Relaxed crystal structures

BaPbTi2O6 (Amm2), relaxed in r2SCAN+rVV10:
{"group": "Amm2", "cell": {"a": 3.922, "b": 7.868, "c": 8.243}, "sites": [["Ba", "2a", 0, 0, 0], ["Pb", "2a", 0, 0, 0.4628], ["Ti", "4e", 0.5, 0.2429, 0.7371], ["O", "2b", 0.5, 0, 0.2661], ["O", "2b", 0.5, 0, 0.7679], ["O", "4d", 0, 0.2425, 0.267], ["O", "4e", 0.5, 0.2488, 0.5195]]}

PbTi2SnO6 (C2/m), relaxed in r2SCAN+rVV10:
{"group": "I2/m", "cell": {"a": 12.294, "b": 3.761, "c": 12.326, "beta": 89.12}, "sites": [["Sn", "4i", 0.1747, 0, 0.1452], ["Pb", "4i", 0.8583, 0, 0.164], ["Ti", "4i", 0.4659, 0, 0.1439], ["Ti", "4i", 0.857, 0, 0.4648], ["O", "4i", 0.6051, 0, 0.0256], ["O", "4i", 0.975, 0, 0.6052], ["O", "4i", 0.3298, 0, 0.2115], ["O", "4i", 0.7885, 0, 0.3352], ["O", "4i", 0.5485, 0, 0.259], ["O", "4i", 0.7412, 0, 0.5554]]}

PbTi2SnO6 (P-1), relaxed in r2SCAN+rVV10:
{"group": "P-1", "cell": {"a": 3.798, "b": 8.921, "c": 8.932, "alpha": 88.03, "beta": 76.6, "gamma": 77.6}, "sites": [["Sn", "2i", 0.9421, 0.3154, 0.0242], ["Pb", "2i", 0.1351, 0.0219, 0.6924], ["Ti", "2i", 0.5364, 0.6079, 0.3251], ["Ti", "2i", 0.1496, 0.3215, 0.3927], ["O", "2i", 0.3906, 0.6325, 0.5783], ["O", "2i", 0.0314, 0.5785, 0.3705], ["O", "2i", 0.7071, 0.5378, 0.1207], ["O", "2i", 0.2147, 0.1229, 0.454], ["O", "2i", 0.4623, 0.8055, 0.2907], ["O", "2i", 0.2721, 0.2911, 0.1887]]}

Ba2Pb2Ti3O10 (Fmm2), relaxed in r2SCAN+rVV10:
{"group": "Fmm2", "cell": {"a": 28.703, "b": 5.625, "c": 5.665}, "sites": [["Ba", "8d", 0.069, 0, 0.5], ["Pb", "8d", 0.2035, 0, 0.5466], ["Ti", "4a", 0, 0, 0.011], ["Ti", "8d", 0.1398, 0, 0.0162], ["O", "8c", 0, 0.2466, 0.2351], ["O", "8d", 0.0693, 0, 0.9881], ["O", "16e", 0.1392, 0.2496, 0.2328], ["O", "8d", 0.2063, 0, 0.9678]]}

Sr2Pb2Ti3O10 (Fmm2), relaxed in r2SCAN+rVV10:
{"group": "Fmm2", "cell": {"a": 28.44, "b": 5.521, "c": 5.553}, "sites": [["Sr", "8d", 0.0676, 0, 0.5], ["Pb", "8d", 0.2033, 0, 0.5363], ["Ti", "4a", 0, 0, 0.001], ["Ti", "8d", 0.1373, 0, 0.0082], ["O", "8c", 0, 0.2498, 0.236], ["O", "8d", 0.0683, 0, 0.9838], ["O", "16e", 0.1358, 0.2524, 0.2315], ["O", "8d", 0.2059, 0, 0.9685]]}

Ba2Pb2Ti3O10 (C2), relaxed in r2SCAN+rVV10:
{"group": "C2", "cell": {"a": 5.692, "b": 5.632, "c": 14.722, "beta": 104.36}, "sites": [["Ba", "4c", 0.0847, 0.5, 0.1387], ["Pb", "4c", 0.1946, 0.4976, 0.4112], ["Ti", "2a", 0, 0.0142, 0], ["Ti", "4c", 0.1539, -0.0028, 0.2802], ["O", "4c", 0.246, 0.2382, -0.0001], ["O", "4c", 0.0916, 0.9939, 0.1392], ["O", "4c", 0.4421, 0.2456, 0.2796], ["O", "4c", 0.9425, 0.2477, 0.2793], ["O", "4c", 0.2924, 0.9959, 0.4139]]}

PbTi(BO3)2 (R-3), relaxed in r2SCAN+rVV10:
{"group": "R-3", "cell": {"a": 4.933, "c": 16.038}, "sites": [["Pb", "3a", 0, 0, 0], ["Ti", "3b", 0, 0, 0.5], ["B", "6c", 0, 0, 0.2355], ["O", "18f", 0.2343, -0.0731, 0.2378]]}

PbTiO3 (Fd-3m), relaxed in r2SCAN+rVV10:
{"group": "Fd-3m", "origin": 2, "cell": {"a": 10.218}, "sites": [["Pb", "16d", 0.5, 0.5, 0.5], ["Ti", "16c", 0, 0, 0], ["O", "48f", 0.323, 0.125, 0.125]]}

PbTi2SnO6 (R3), relaxed in r2SCAN+rVV10:
{"group": "R3", "cell": {"a": 5.108, "c": 20.301}, "sites": [["Pb", "3a", 0, 0, 0.3816], ["Sn", "3a", 0, 0, 0.6005], ["Ti", "3a", 0, 0, 0.1626], ["Ti", "3a", 0, 0, 0.8267], ["O", "9b", 0.3332, 0.0208, 0.215], ["O", "9b", 0.666, 0.9629, 0.7763]]}

PbTi2SnO6 (P4mm), relaxed in r2SCAN+rVV10:
{"group": "P4mm", "cell": {"a": 5.415, "c": 4.416}, "sites": [["Pb", "1a", 0, 0, 0], ["Sn", "1b", 0.5, 0.5, 0.9439], ["Ti", "2c", 0.5, 0, 0.5304], ["O", "2c", 0.5, 0, 0.1388], ["O", "4d", 0.2521, 0.2521, 0.6414]]}

PbTi2SnO6 (R-3), relaxed in r2SCAN+rVV10:
{"group": "R-3", "cell": {"a": 5.108, "c": 40.978}, "sites": [["Sn", "6c", 0, 0, 0.053], ["Pb", "6c", 0, 0, 0.5552], ["Ti", "6c", 0, 0, 0.1658], ["Ti", "6c", 0, 0, 0.3344], ["O", "18f", -0.0002, 0.6436, 0.0259], ["O", "18f", -0.0007, 0.6316, 0.5263]]}

PbTi2SnO6 (P1), relaxed in r2SCAN+rVV10:
{"group": "P1", "cell": {"a": 3.793, "b": 8.898, "c": 8.914, "alpha": 86.88, "beta": 77.46, "gamma": 77.18}, "sites": [["Sn", "1a", 0.918, 0.3199, 0.0275], ["Pb", "1a", 0.1453, 0.6956, 0.9813], ["Sn", "1a", 0.2223, 0.0248, 0.6882], ["Pb", "1a", 0.8435, 0.9869, 0.3141], ["Ti", "1a", 0.5225, 0.6108, 0.3252], ["Ti", "1a", 0.4568, 0.3927, 0.6815], ["Ti", "1a", 0.1318, 0.3257, 0.3992], ["Ti", "1a", 0.8431, 0.6783, 0.6128], ["O", "1a", 0.3782, 0.633, 0.5815], ["O", "1a", 0.5933, 0.37, 0.4278], ["O", "1a", 0.0138, 0.5811, 0.372], ["O", "1a", 0.9582, 0.4239, 0.6361], ["O", "1a", 0.6672, 0.5381, 0.127], ["O", "1a", 0.2988, 0.4539, 0.8849], ["O", "1a", 0.2021, 0.1234, 0.4679], ["O", "1a", 0.747, 0.8818, 0.5503], ["O", "1a", 0.4414, 0.8111, 0.2846], ["O", "1a", 0.5354, 0.191, 0.7081], ["O", "1a", 0.2444, 0.2902, 0.1992], ["O", "1a", 0.7205, 0.7073, 0.8135]]}
